Relaxed structures: Pm-3m VTc(110) on Fm-3m Au(110)

1 cell of VTc(110) on 1 of Au(110), with [001] along [1-10]; the film is strained by −3.2% and −3.2% in the plane and +2.7% along its normal. The learned potential PET-MAD placed the film on the substrate, for up to three pairs of terminations. DFT then relaxed up to 6 Å on each side of the interface, with the rest of the substrate held and the rest of the film rigid, and the same atoms of each slab alone.

The interface (8 Au, 6 Tc and 6 V atoms), relaxed in r2SCAN+rVV10:
20
Lattice="2.9074 0 0 0 4.1116 0 0 0 36" pbc="T T F"
Au 1.46 2.052 6.545
Au 0.004 4.108 7.803
Au 1.458 2.054 9.387
Au 0.002 0.001 10.802
Au 1.453 2.058 12.262
Au 2.904 0.003 13.71
Au 1.448 2.061 15.204
Au 2.901 0.005 16.586
Tc 2.902 2.062 18.661
V 1.447 0.007 18.805
V 1.447 2.062 20.827
Tc 2.9 0.006 20.856
V 1.447 0.007 23.006
Tc 2.9 2.062 23.009
Tc 2.901 0.007 25.187
V 1.447 2.062 25.178
V 1.448 0.006 27.333
Tc 2.902 2.061 27.333
Tc 0.002 0.004 29.419
V 1.455 2.061 29.461

The strained slab of Pm-3m VTc(110) alone (6 Tc and 6 V atoms), relaxed in r2SCAN+rVV10:
12
Lattice="2.9074 0 0 0 4.1116 0 0 0 24" pbc="T T F"
V 1.444 0.009 6.617
Tc 2.898 2.065 6.613
Tc 2.897 0.009 8.727
V 1.443 2.065 8.73
V 1.443 0.01 10.905
Tc 2.897 2.065 10.896
Tc 2.897 0.01 13.08
V 1.443 2.066 13.071
V 1.445 0.009 15.226
Tc 2.898 2.064 15.226
Tc 2.906 0.007 17.312
V 1.451 2.064 17.354
